Relaxed structures from a DFT study of these cases:
- an N vacancy with added F near the interface of Al2O3 on GaN(0001)
- an N vacancy near the interface of Al2O3 on GaN(0001)

They can include metastable forms and reference structures, such as a clean host or a free molecule. Learned potentials proposed many of the starting structures, and made any amorphous part.

A periodic cell (Al52FGa75H4N74O79), relaxed in r2SCAN:
285
Lattice="11.4785 0 0 -0.4415 11.47 0 -0.3313 -0.3754 23.6772" pbc="T T T"
N 7.862 5.494 0.033
N 0.791 10.088 0.031
N 8.742 2.457 0.105
N 2.525 4.003 0.08
N 10.954 4.784 0.12
N 6.966 8.554 0.142
N 6.543 0.176 0.224
N 0.338 1.687 0.182
N 4.751 6.264 0.162
N 1.687 7.062 0.246
N 3.908 9.367 0.186
N 10.046 7.832 0.285
N 9.155 10.889 0.278
Ga 5.161 1.483 0.671
Ga 2.159 2.192 0.698
Ga 7.356 3.735 0.67
Ga 4.315 4.465 0.74
Ga 2.545 10.63 0.732
Ga 8.303 0.733 0.846
Ga 10.477 3.006 0.762
Ga 1.225 5.243 0.794
Ga 9.577 6.002 0.793
Ga 6.56 6.75 0.76
Ga 3.486 7.574 0.809
Ga 0.343 8.357 0.823
Ga 5.677 9.832 0.813
Ga 10.965 11.339 0.789
Ga 8.686 9.084 0.877
N 5.19 1.444 2.662
N 2.116 2.202 2.668
N 10.508 2.97 2.714
N 7.402 3.729 2.671
N 4.315 4.486 2.699
N 1.234 5.265 2.738
N 9.617 6.014 2.741
N 6.546 6.79 2.717
N 3.448 7.567 2.749
N 5.664 9.863 2.747
N 2.544 10.632 2.693
N 10.958 11.38 2.731
N 8.297 0.695 2.773
N 0.36 8.334 2.761
N 8.73 9.096 2.798
Ga 3.437 0.941 3.343
Ga 5.647 3.216 3.331
Ga 2.558 3.974 3.345
Ga 4.781 6.266 3.327
Ga 3.881 9.376 3.34
Ga 6.517 0.192 3.362
Ga 0.36 1.699 3.36
Ga 8.734 2.487 3.368
Ga 10.944 4.747 3.371
Ga 7.848 5.498 3.353
Ga 1.68 7.047 3.378
Ga 10.059 7.802 3.371
Ga 6.964 8.572 3.394
Ga 0.802 10.122 3.384
Ga 9.187 10.888 3.395
N 6.532 0.194 5.312
N 3.43 0.942 5.306
N 0.358 1.695 5.322
N 8.75 2.472 5.325
N 5.649 3.226 5.293
N 2.555 3.978 5.303
N 10.946 4.743 5.323
N 7.864 5.512 5.306
N 4.794 6.275 5.273
N 1.682 7.048 5.338
N 10.06 7.803 5.319
N 6.977 8.592 5.336
N 3.888 9.391 5.285
N 0.796 10.119 5.326
N 9.199 10.883 5.345
Ga 3.499 7.588 5.848
Ga 4.322 4.502 5.923
Ga 1.228 5.236 5.937
Ga 6.553 6.796 5.938
Ga 0.331 8.344 5.932
Ga 5.654 9.883 5.948
Ga -0.074 -0.082 6.002
Ga 8.302 0.684 5.963
Ga 5.194 1.45 5.951
Ga 2.113 2.207 5.987
Ga 10.517 2.961 5.984
Ga 7.413 3.736 5.952
Ga 9.623 6.02 5.962
Ga 8.755 9.094 5.97
Ga 2.553 10.633 5.973
N 3.525 7.607 7.771
N 8.312 0.672 7.915
N 5.177 1.456 7.899
N 10.532 2.952 7.943
N 7.414 3.736 7.902
N 4.308 4.526 7.873
N 1.22 5.262 7.922
N 9.623 6.012 7.91
N 6.571 6.82 7.883
N 0.344 8.316 7.89
N 8.788 9.088 7.919
N 5.664 9.901 7.894
N 2.538 10.627 7.927
N -0.048 -0.109 7.961
N 2.104 2.224 7.951
Ga 1.742 7.072 8.187
Ga 8.747 2.455 8.546
Ga 5.627 3.243 8.509
Ga 4.798 6.313 8.459
Ga 7 8.627 8.512
Ga 3.898 9.385 8.516
Ga 6.527 0.222 8.559
Ga 3.421 0.94 8.593
Ga 0.358 1.663 8.642
Ga 2.561 4.01 8.586
Ga 10.912 4.746 8.604
Ga 7.856 5.522 8.55
Ga 10.078 7.774 8.591
Ga 0.806 10.05 8.649
Ga 9.212 10.877 8.582
F 2.225 7.496 9.989
N 5.592 3.279 10.436
N 4.827 6.338 10.392
N 7.003 8.683 10.448
N 6.504 0.303 10.511
N 3.37 0.952 10.548
N 8.727 2.451 10.481
N 2.52 4.097 10.545
N 7.806 5.513 10.509
N 10.035 7.727 10.539
N 3.937 9.479 10.466
N 9.231 10.883 10.526
N 0.346 1.609 10.632
N 10.828 4.699 10.565
N 0.812 9.894 10.616
Ga 7.369 3.708 11.049
Ga 4.333 4.593 11.076
Ga 1.091 5.415 11.135
Ga 6.568 6.871 11.068
Ga 3.777 7.724 11.106
Ga 8.795 9.109 11.098
Ga 5.701 9.99 11.077
Ga 8.304 0.679 11.183
Ga 5.12 1.544 11.18
Ga 2.096 2.272 11.209
Ga 10.468 2.897 11.154
Ga 2.521 10.615 11.214
Ga 9.514 5.986 11.274
Ga -0.48 11.212 11.3
Ga 0.34 7.978 11.351
H 8.333 0.606 12.717
O 6.595 7.394 12.834
O 7.296 3.371 12.877
O 4.755 4.809 12.912
O 1.069 4.934 12.934
O 3.867 7.529 12.902
O 9.079 8.973 12.932
O 5.353 9.99 12.89
O 4.756 1.976 12.954
O 1.816 2.389 13.062
O 10.367 2.957 13.098
O 9.021 6.122 13.139
O -0.244 10.715 13.109
O 2.565 10.838 13.099
O 0.172 7.849 13.319
Al 5.588 3.337 13.748
Al 8.158 7.678 13.678
Al 0.486 3.496 13.82
Al 5.321 8.381 13.834
Al 8.7 2.892 13.894
Al 3.997 6.07 13.935
Al 4.166 10.87 13.942
Al 0.798 6.327 13.988
Al 10.574 9.225 14.088
Al 1.129 11.177 14.311
Al 2.852 2.408 14.525
O 8.623 1.324 14.765
O 2.408 6.209 14.786
O -0.346 5.232 14.886
Al 9.306 5.724 14.929
O 6.957 8.616 14.868
O 5.507 0.47 15.009
O 4.102 3.633 14.997
O 4.248 9.409 14.982
O 5.078 6.86 15.054
O 9.572 7.611 15.131
O 0.382 0.82 15.154
O 3.018 0.757 15.238
O 6.619 2.975 15.233
O 8.943 4.002 15.198
O 9.431 10.243 15.234
O 0.712 9.693 15.271
Al 10.121 0.503 15.375
O 1.362 3.139 15.384
Al 6.995 1.17 15.595
O 7.499 5.924 15.675
Al 7.948 9.634 15.96
Al 6.487 7.31 16.141
Al 7.437 4.207 16.308
Al 4.473 0.837 16.503
Al 2.386 6.488 16.536
Al 0.611 1.966 16.641
O 7.23 11.088 16.562
Al 4.327 3.97 16.732
Al -0.204 5.056 16.669
Al 4.046 9.149 16.67
O 10.311 1.412 16.864
O 2.554 8.218 16.86
Al 0.964 9.14 16.909
O 9.689 5.824 17.003
O 0.723 6.463 16.962
Al 9.59 7.608 17.039
O 7.94 8.275 17.113
O 6.123 1.434 17.211
O 3.798 2.373 17.28
O 5.903 4.519 17.384
O 3.222 5.221 17.431
O 5.3 8.04 17.354
O 10.757 8.893 17.444
O -0.052 3.533 17.521
O 3.955 10.748 17.461
O 8.482 3.805 17.791
Al 9.552 2.453 18.036
Al 7.13 0.368 18.082
O 1.494 1.39 18.126
O 1.551 9.866 18.494
Al 9.04 5.352 18.715
O 8.475 1.185 18.768
Al 3.286 2.321 18.97
O 9.686 7.237 19.034
Al 5.059 7.672 19.072
Al 10.253 9.288 19.132
Al 1.514 -0.017 19.223
Al 5.877 4.633 19.209
O 2.118 3.675 19.35
O 5.889 10.791 19.251
O -0.643 11.01 19.323
Al 0.294 3.459 19.395
Al 2.916 5.318 19.381
O 4.637 6.008 19.441
O 3.737 8.811 19.431
O 8.666 10.121 19.353
Al 4.075 10.653 19.359
O 10.548 2.187 19.519
O 10.694 4.957 19.461
O 1.671 6.642 19.479
O 3.385 0.608 19.605
Al 9.845 0.491 19.679
O 4.793 3.267 19.676
O 7.519 5.207 19.715
Al 1.936 8.446 19.659
Al -0.198 6.665 19.818
O 6.491 8.089 19.936
Al 7.098 9.684 19.861
O 0.113 8.503 20.087
O 1.571 -0.274 21.146
O 6.725 2.083 21.341
O 0.528 3.614 21.316
O 3.034 5.131 21.309
O 3.972 10.624 21.325
O 9.311 0.624 21.413
O 5.797 4.765 21.534
O 2.035 8.655 21.478
O 3.397 2.285 21.558
Al 5.232 2.934 21.556
O 8.956 3.855 21.579
O 10.785 6.316 21.563
O 7.23 9.757 21.632
Al 3.16 0.459 21.676
Al 7.595 5.127 21.653
O 8.016 6.916 21.726
O 4.824 7.642 21.743
O 10.015 9.26 21.734
Al 0.468 9.592 21.762
Al 8.343 2.13 21.892
Al 2.226 3.638 21.87
Al 10.602 4.518 21.913
Al 6.627 8.065 21.883
Al 4.471 5.894 21.975
Al 3.663 9.006 22.008
Al 9.625 7.522 22.135
Al 8.754 10.474 22.138
H -0.012 1.292 22.838
H 6.247 -0.222 22.88
H 1.352 6.712 22.903
N 3.094 0.512 23.649
N 5.261 2.862 23.646

A periodic cell (Al52FGa75H4N74O79), relaxed in r2SCAN:
285
Lattice="11.4785 0 0 -0.4415 11.47 0 -0.3313 -0.3754 23.6772" pbc="T T T"
N 7.85 5.486 0.032
N 0.788 10.076 0.038
N 8.728 2.444 0.109
N 2.519 3.994 0.062
N 10.944 4.772 0.11
N 6.529 0.157 0.231
N 0.327 1.672 0.181
N 4.741 6.254 0.168
N 1.675 7.05 0.246
N 6.953 8.545 0.151
N 3.895 9.352 0.184
N 10.034 7.824 0.295
N 9.146 10.881 0.284
Ga 5.15 1.471 0.666
Ga 2.149 2.182 0.687
Ga 7.344 3.727 0.671
Ga 4.304 4.455 0.742
Ga 2.537 10.613 0.746
Ga 10.466 2.994 0.759
Ga 1.215 5.228 0.788
Ga 9.566 5.991 0.795
Ga 6.547 6.739 0.773
Ga 3.471 7.56 0.816
Ga 0.333 8.344 0.832
Ga 5.657 9.814 0.83
Ga 10.959 11.322 0.799
Ga 8.288 0.719 0.851
Ga 8.674 9.075 0.888
N 5.174 1.424 2.658
N 2.102 2.178 2.657
N 10.49 2.948 2.708
N 7.384 3.713 2.669
N 4.3 4.474 2.703
N 1.215 5.242 2.73
N 9.597 6 2.743
N 6.518 6.772 2.732
N 2.53 10.599 2.71
N 10.944 11.351 2.74
N 8.275 0.672 2.777
N 3.425 7.544 2.75
N 0.343 8.311 2.764
N 8.711 9.073 2.81
N 5.635 9.834 2.767
Ga 3.421 0.915 3.336
Ga 0.344 1.676 3.349
Ga 5.629 3.198 3.327
Ga 2.541 3.952 3.339
Ga 6.494 0.166 3.367
Ga 8.713 2.466 3.363
Ga 10.924 4.728 3.366
Ga 7.827 5.482 3.358
Ga 4.749 6.257 3.358
Ga 1.661 7.024 3.385
Ga 10.05 7.785 3.391
Ga 6.946 8.55 3.41
Ga 3.856 9.332 3.381
Ga 0.785 10.087 3.408
Ga 9.168 10.865 3.4
N 6.502 0.154 5.317
N 3.413 0.903 5.296
N 0.335 1.661 5.306
N 8.72 2.442 5.317
N 5.632 3.2 5.288
N 2.538 3.945 5.289
N 10.91 4.718 5.311
N 7.83 5.496 5.311
N 4.74 6.271 5.315
N 1.648 7.008 5.326
N 10.055 7.784 5.342
N 3.85 9.319 5.336
N 9.172 10.854 5.348
N 6.956 8.563 5.355
N 0.772 10.067 5.354
Ga 5.171 1.424 5.942
Ga 7.393 3.715 5.948
Ga 4.302 4.476 5.915
Ga 1.204 5.213 5.934
Ga 8.274 0.655 5.957
Ga 2.092 2.171 5.958
Ga 10.492 2.931 5.958
Ga 9.596 6.002 5.958
Ga 6.512 6.772 5.955
Ga 3.397 7.529 5.977
Ga 0.342 8.275 6.009
Ga 8.738 9.064 5.983
Ga 5.619 9.842 5.962
Ga 2.53 10.599 5.977
Ga 10.939 11.354 5.991
N 8.278 0.639 7.91
N 5.16 1.431 7.89
N 2.086 2.156 7.918
N 10.492 2.903 7.915
N 7.401 3.719 7.9
N 4.304 4.494 7.862
N 1.179 5.155 7.855
N 9.589 6.005 7.911
N 6.52 6.792 7.905
N 3.371 7.526 7.937
N 8.758 9.061 7.939
N 5.614 9.854 7.912
N 2.517 10.596 7.93
N -0.524 11.333 7.949
N 0.355 8.248 7.969
Ga 6.496 0.185 8.544
Ga 8.72 2.424 8.533
Ga 5.619 3.217 8.498
Ga 2.554 3.944 8.5
Ga 10.878 4.703 8.531
Ga 4.742 6.284 8.492
Ga 6.965 8.594 8.519
Ga 3.839 9.324 8.53
Ga 3.41 0.902 8.576
Ga 0.335 1.638 8.605
Ga 7.831 5.509 8.556
Ga 10.07 7.762 8.602
Ga 0.779 10.029 8.612
Ga 9.183 10.856 8.578
Ga 1.617 6.89 8.694
N 5.618 3.262 10.427
N 4.783 6.325 10.431
N 6.486 0.279 10.492
N 3.384 0.929 10.535
N 8.733 2.447 10.471
N 2.588 3.987 10.462
N 10.842 4.725 10.499
N 7.818 5.527 10.526
N 6.974 8.662 10.459
N 3.871 9.427 10.477
N 9.209 10.884 10.531
N 0.334 1.639 10.605
N 10.067 7.753 10.576
N 0.789 10.029 10.588
Ga 1.211 5.343 10.793
Ga 7.386 3.71 11.041
Ga 10.472 2.938 11.122
Ga 4.347 4.551 11.064
Ga 6.548 6.855 11.106
Ga 8.742 9.121 11.118
Ga 5.66 9.97 11.059
Ga 8.277 0.682 11.178
Ga 5.128 1.532 11.161
Ga 2.107 2.243 11.161
Ga 3.73 7.701 11.181
Ga 2.527 10.629 11.221
Ga -0.084 -0.16 11.3
Ga 9.55 5.991 11.282
Ga 0.179 8.415 11.437
F 1.917 7.563 11.721
H 8.307 0.611 12.711
O 1.045 5.114 12.688
O 4.768 1.951 12.945
O 7.324 3.36 12.867
O 4.811 4.792 12.898
O 6.668 7.389 12.868
O 4.099 7.562 12.948
O 9.069 9.014 12.948
O 5.393 10.05 12.879
O 1.853 2.511 12.99
O 10.409 3.029 13.061
O 9.085 6.132 13.149
O -0.232 10.713 13.097
O 2.575 10.816 13.104
O 0.076 7.897 13.267
Al 5.619 3.314 13.738
Al 0.54 3.661 13.72
Al 8.212 7.676 13.702
Al 5.412 8.451 13.842
Al 8.749 2.924 13.875
Al 4.126 6.09 13.92
Al 0.866 6.419 13.855
Al 4.194 10.928 13.938
Al 10.553 9.246 14.143
Al 1.153 11.132 14.341
Al 2.873 2.413 14.459
O 8.667 1.352 14.749
O 2.473 6.223 14.657
O -0.222 5.264 14.803
Al 9.392 5.741 14.934
O 6.989 8.633 14.888
O 5.55 0.516 15.01
O 4.14 3.608 14.976
O 4.336 9.464 14.984
O 9.596 7.652 15.13
O 0.446 0.795 15.189
O 3.066 0.762 15.193
O 6.664 3.001 15.223
O 8.985 4.039 15.173
O 5.101 6.822 15.161
O 1.393 3.17 15.287
O 0.705 9.616 15.253
O 9.448 10.295 15.26
Al 10.172 0.557 15.377
Al 7.041 1.204 15.594
O 7.571 5.969 15.715
Al 7.972 9.665 15.974
Al 6.522 7.331 16.178
Al 7.464 4.244 16.283
Al 2.527 6.555 16.403
Al 4.508 0.879 16.494
Al 0.672 2.057 16.611
Al -0.038 5.178 16.611
O 7.244 11.115 16.566
Al 4.337 3.986 16.705
O 0.808 6.71 16.744
Al 4.129 9.216 16.671
O 10.352 1.581 16.799
O 2.683 8.251 16.807
O 9.819 5.838 16.95
Al 0.969 8.924 16.863
Al 9.585 7.61 17.052
O 7.96 8.308 17.129
O 6.16 1.479 17.211
O 3.814 2.394 17.273
O 5.915 4.532 17.365
O 3.195 5.236 17.365
O 5.362 8.108 17.383
O 10.74 8.892 17.436
O 0.168 3.68 17.491
O 4 10.799 17.472
O 8.511 3.849 17.761
Al 9.507 2.459 18.029
Al 7.123 0.376 18.084
O 1.524 1.418 18.104
O 1.532 9.807 18.445
Al 9.071 5.361 18.702
O 8.494 1.177 18.751
Al 3.302 2.323 18.965
O 9.667 7.189 19.004
Al 5.064 7.688 19.077
Al 10.291 9.352 19.099
Al 1.55 -0.033 19.153
Al 5.885 4.636 19.193
O 5.913 10.796 19.266
O -0.623 11.059 19.269
Al 0.33 3.49 19.355
O 2.16 3.688 19.368
Al 2.91 5.342 19.356
O 4.631 6.013 19.391
O 1.635 6.647 19.42
O 3.736 8.821 19.436
O 8.696 10.133 19.375
Al 4.097 10.659 19.376
O 10.561 2.229 19.455
O 10.701 4.957 19.47
O 3.386 0.596 19.588
Al 1.925 8.451 19.648
Al 9.874 0.524 19.683
O 4.819 3.257 19.667
O 7.53 5.2 19.703
Al -0.226 6.674 19.837
O 6.496 8.093 19.948
Al 7.124 9.681 19.866
O 0.086 8.507 20.081
O 1.573 -0.3 21.119
O 6.728 2.071 21.335
O 0.532 3.615 21.296
O 3.028 5.157 21.295
O 3.969 10.62 21.328
O 9.335 0.639 21.411
O 3.399 2.278 21.541
Al 5.236 2.929 21.546
O 5.792 4.769 21.522
O 2.025 8.633 21.468
O 8.951 3.848 21.575
Al 7.592 5.127 21.646
O 10.773 6.319 21.569
O 7.239 9.759 21.638
Al 3.147 0.45 21.674
O 8.013 6.916 21.728
O 4.82 7.636 21.737
Al 2.231 3.644 21.844
O 10.021 9.264 21.755
Al 0.466 9.586 21.771
Al 8.338 2.13 21.904
Al 10.601 4.508 21.9
Al 6.624 8.068 21.891
Al 4.467 5.892 21.988
Al 3.652 8.996 22.006
Al 8.761 10.481 22.142
Al 9.616 7.527 22.15
H -0.028 1.272 22.838
H 6.234 -0.252 22.887
H 1.342 6.705 22.903
N 3.081 0.497 23.645
N 5.253 2.852 23.64

A periodic cell (Al52FGa75H4N74O79), relaxed in r2SCAN:
285
Lattice="11.4785 0 0 -0.4415 11.47 0 -0.3313 -0.3754 23.6772" pbc="T T T"
N 7.858 5.491 0.03
N 0.793 10.082 0.03
N 8.735 2.45 0.102
N 2.525 4 0.071
N 10.95 4.78 0.113
N 6.962 8.549 0.144
N 6.538 0.167 0.224
N 0.334 1.68 0.172
N 4.749 6.26 0.16
N 1.683 7.057 0.245
N 3.907 9.359 0.183
N 10.043 7.829 0.289
N 9.151 10.884 0.277
Ga 5.159 1.478 0.665
Ga 2.156 2.185 0.683
Ga 7.354 3.733 0.668
Ga 4.314 4.462 0.736
Ga 2.545 10.622 0.731
Ga 8.297 0.726 0.845
Ga 10.472 3 0.751
Ga 1.221 5.236 0.788
Ga 9.571 5.998 0.788
Ga 6.556 6.746 0.764
Ga 3.481 7.567 0.807
Ga 0.341 8.352 0.824
Ga 5.671 9.823 0.82
Ga 10.962 11.332 0.785
Ga 8.68 9.08 0.879
N 5.185 1.437 2.656
N 2.108 2.187 2.651
N 10.495 2.958 2.701
N 7.393 3.725 2.669
N 4.311 4.483 2.695
N 1.222 5.253 2.734
N 9.601 6.01 2.735
N 6.53 6.783 2.724
N 3.436 7.556 2.747
N 2.541 10.617 2.693
N 10.947 11.369 2.726
N 8.284 0.684 2.771
N 0.35 8.325 2.761
N 8.716 9.087 2.8
N 5.65 9.849 2.755
Ga 3.432 0.929 3.33
Ga 0.349 1.69 3.342
Ga 5.64 3.209 3.328
Ga 2.555 3.958 3.324
Ga 4.765 6.263 3.34
Ga 6.505 0.178 3.364
Ga 8.72 2.476 3.362
Ga 10.922 4.737 3.354
Ga 7.834 5.494 3.36
Ga 1.67 7.037 3.376
Ga 10.047 7.795 3.37
Ga 6.954 8.562 3.408
Ga 3.87 9.355 3.354
Ga 0.795 10.114 3.38
Ga 9.175 10.876 3.394
N 6.512 0.172 5.314
N 3.426 0.923 5.29
N 0.341 1.684 5.3
N 8.726 2.456 5.318
N 5.64 3.22 5.29
N 2.555 3.95 5.275
N 10.905 4.728 5.3
N 7.84 5.513 5.315
N 4.763 6.277 5.292
N 1.657 7.027 5.337
N 10.044 7.797 5.317
N 3.87 9.354 5.303
N 0.785 10.112 5.32
N 9.179 10.867 5.342
N 6.962 8.576 5.353
Ga 5.185 1.443 5.945
Ga 4.312 4.495 5.92
Ga 1.204 5.192 5.877
Ga 3.455 7.566 5.901
Ga 0.314 8.338 5.924
Ga 11.384 -0.09 5.984
Ga 8.282 0.667 5.961
Ga 2.101 2.18 5.955
Ga 10.493 2.943 5.963
Ga 7.402 3.732 5.954
Ga 9.603 6.02 5.966
Ga 6.521 6.787 5.967
Ga 8.741 9.078 5.987
Ga 5.633 9.862 5.966
Ga 2.547 10.619 5.965
N 1.187 5.165 7.82
N -0.078 -0.111 7.937
N 8.286 0.651 7.911
N 5.175 1.455 7.892
N 2.089 2.178 7.916
N 10.498 2.923 7.922
N 7.408 3.743 7.905
N 4.301 4.523 7.868
N 9.605 6.025 7.923
N 6.513 6.809 7.915
N 3.422 7.574 7.863
N 0.335 8.323 7.879
N 8.777 9.067 7.94
N 5.629 9.868 7.911
N 2.541 10.62 7.91
Ga 1.645 6.987 8.16
Ga 8.717 2.436 8.539
Ga 5.625 3.244 8.508
Ga 2.563 3.958 8.501
Ga 10.879 4.717 8.543
Ga 4.734 6.314 8.542
Ga 6.983 8.61 8.537
Ga 6.503 0.196 8.559
Ga 3.425 0.925 8.57
Ga 0.339 1.653 8.618
Ga 7.831 5.537 8.574
Ga 10.099 7.781 8.637
Ga 3.86 9.356 8.565
Ga 0.801 10.079 8.604
Ga 9.193 10.865 8.583
F 1.221 6.566 9.99
N 5.609 3.301 10.433
N 6.482 0.267 10.504
N 3.412 0.955 10.523
N 8.694 2.437 10.473
N 2.589 3.961 10.475
N 10.788 4.672 10.529
N 7.79 5.571 10.536
N 4.653 6.411 10.465
N 7.02 8.67 10.467
N 3.886 9.424 10.49
N 9.219 10.882 10.529
N 0.334 1.637 10.62
N 10.208 7.766 10.598
N 0.828 10.072 10.552
Ga 1.105 4.96 11.012
Ga 10.417 2.873 11.148
Ga 7.38 3.745 11.052
Ga 4.351 4.615 11.078
Ga 6.444 6.901 11.1
Ga 8.837 9.086 11.11
Ga 5.658 9.932 11.069
Ga 8.268 0.654 11.182
Ga 5.15 1.554 11.166
Ga 2.12 2.188 11.199
Ga 2.564 10.651 11.194
Ga 9.539 6.053 11.283
Ga 3.272 7.737 11.286
Ga -0.506 11.262 11.29
Ga 0.622 8.28 11.409
H 8.322 0.615 12.715
O 1.053 5.054 12.819
O 4.774 1.965 12.939
O 7.31 3.377 12.873
O 4.776 4.798 12.922
O 6.632 7.388 12.866
O 9.089 8.985 12.949
O 5.401 10.027 12.893
O 1.83 2.49 13.03
O 4.014 7.565 12.969
O 10.378 2.994 13.084
O -0.216 10.707 13.09
O 2.588 10.856 13.092
O 9.062 6.125 13.15
O 0.191 7.872 13.297
Al 5.602 3.324 13.746
Al 8.187 7.674 13.687
Al 0.483 3.595 13.81
Al 5.378 8.418 13.839
Al 8.709 2.906 13.895
Al 4.084 6.101 13.939
Al 4.202 10.893 13.929
Al 0.845 6.386 13.969
Al 10.584 9.227 14.09
Al 1.152 11.168 14.315
Al 2.851 2.423 14.509
O 2.458 6.188 14.735
O 8.645 1.33 14.757
O -0.278 5.209 14.833
Al 9.349 5.727 14.933
O 6.99 8.619 14.886
O 5.518 0.502 15.009
O 4.131 3.6 15
O 4.307 9.444 14.991
O 0.408 0.821 15.145
O 5.107 6.833 15.142
O 9.622 7.615 15.129
O 3.021 0.777 15.229
O 6.659 2.985 15.224
O 8.98 4.011 15.197
O 9.458 10.257 15.243
O 0.733 9.68 15.264
Al 10.146 0.519 15.366
O 1.37 3.164 15.357
Al 7.016 1.179 15.595
O 7.553 5.94 15.7
Al 7.977 9.646 15.969
Al 6.524 7.319 16.167
Al 7.463 4.218 16.303
Al 4.484 0.857 16.498
Al 2.463 6.507 16.482
Al 0.638 1.984 16.629
Al -0.122 5.072 16.637
O 7.241 11.095 16.562
Al 4.347 3.971 16.727
Al 4.096 9.175 16.672
O 10.334 1.455 16.841
O 0.777 6.523 16.842
O 2.615 8.229 16.839
Al 0.995 9.098 16.894
O 9.766 5.82 16.981
Al 9.626 7.604 17.031
O 7.984 8.284 17.119
O 6.143 1.451 17.21
O 3.811 2.38 17.29
O 5.924 4.517 17.381
O 3.23 5.221 17.415
O 5.35 8.083 17.378
O 10.784 8.887 17.443
O 0.021 3.566 17.516
O 3.974 10.77 17.466
O 8.509 3.819 17.784
Al 9.554 2.452 18.032
Al 7.135 0.372 18.081
O 1.508 1.389 18.114
O 1.564 9.852 18.483
Al 9.068 5.356 18.704
O 8.491 1.181 18.759
Al 3.307 2.325 18.979
O 9.7 7.22 19.019
Al 5.071 7.681 19.079
Al 10.271 9.3 19.118
Al 1.531 -0.022 19.203
Al 5.893 4.638 19.205
O 5.904 10.795 19.256
O -0.63 11.018 19.304
Al 0.313 3.464 19.386
O 2.138 3.677 19.357
Al 2.923 5.325 19.366
O 4.645 6.012 19.425
O 1.665 6.644 19.45
O 3.745 8.815 19.436
O 8.683 10.121 19.36
Al 4.088 10.657 19.362
O 10.562 2.194 19.501
O 10.708 4.955 19.471
O 3.392 0.607 19.606
Al 9.862 0.496 19.678
O 4.811 3.268 19.676
O 7.537 5.209 19.707
Al 1.942 8.447 19.655
Al -0.196 6.667 19.829
O 6.504 8.089 19.945
Al 7.112 9.684 19.862
O 0.114 8.505 20.089
O 1.577 -0.283 21.136
O 6.729 2.077 21.335
O 0.535 3.611 21.311
O 3.037 5.141 21.3
O 3.978 10.623 21.326
O 9.323 0.627 21.41
O 3.403 2.286 21.549
O 5.804 4.769 21.526
O 2.039 8.645 21.475
Al 5.24 2.934 21.552
O 8.958 3.851 21.576
Al 7.601 5.128 21.647
O 10.789 6.319 21.568
O 7.235 9.759 21.634
Al 3.163 0.456 21.671
O 8.022 6.917 21.727
O 4.829 7.64 21.739
O 10.021 9.261 21.739
Al 0.473 9.588 21.761
Al 8.344 2.127 21.891
Al 2.234 3.642 21.858
Al 10.606 4.514 21.904
Al 6.632 8.066 21.885
Al 4.476 5.894 21.974
Al 3.666 9.002 22.005
Al 9.627 7.525 22.141
Al 8.759 10.475 22.137
H -0.019 1.282 22.828
H 6.242 -0.239 22.88
H 1.349 6.709 22.902
N 3.093 0.506 23.642
N 5.261 2.858 23.64
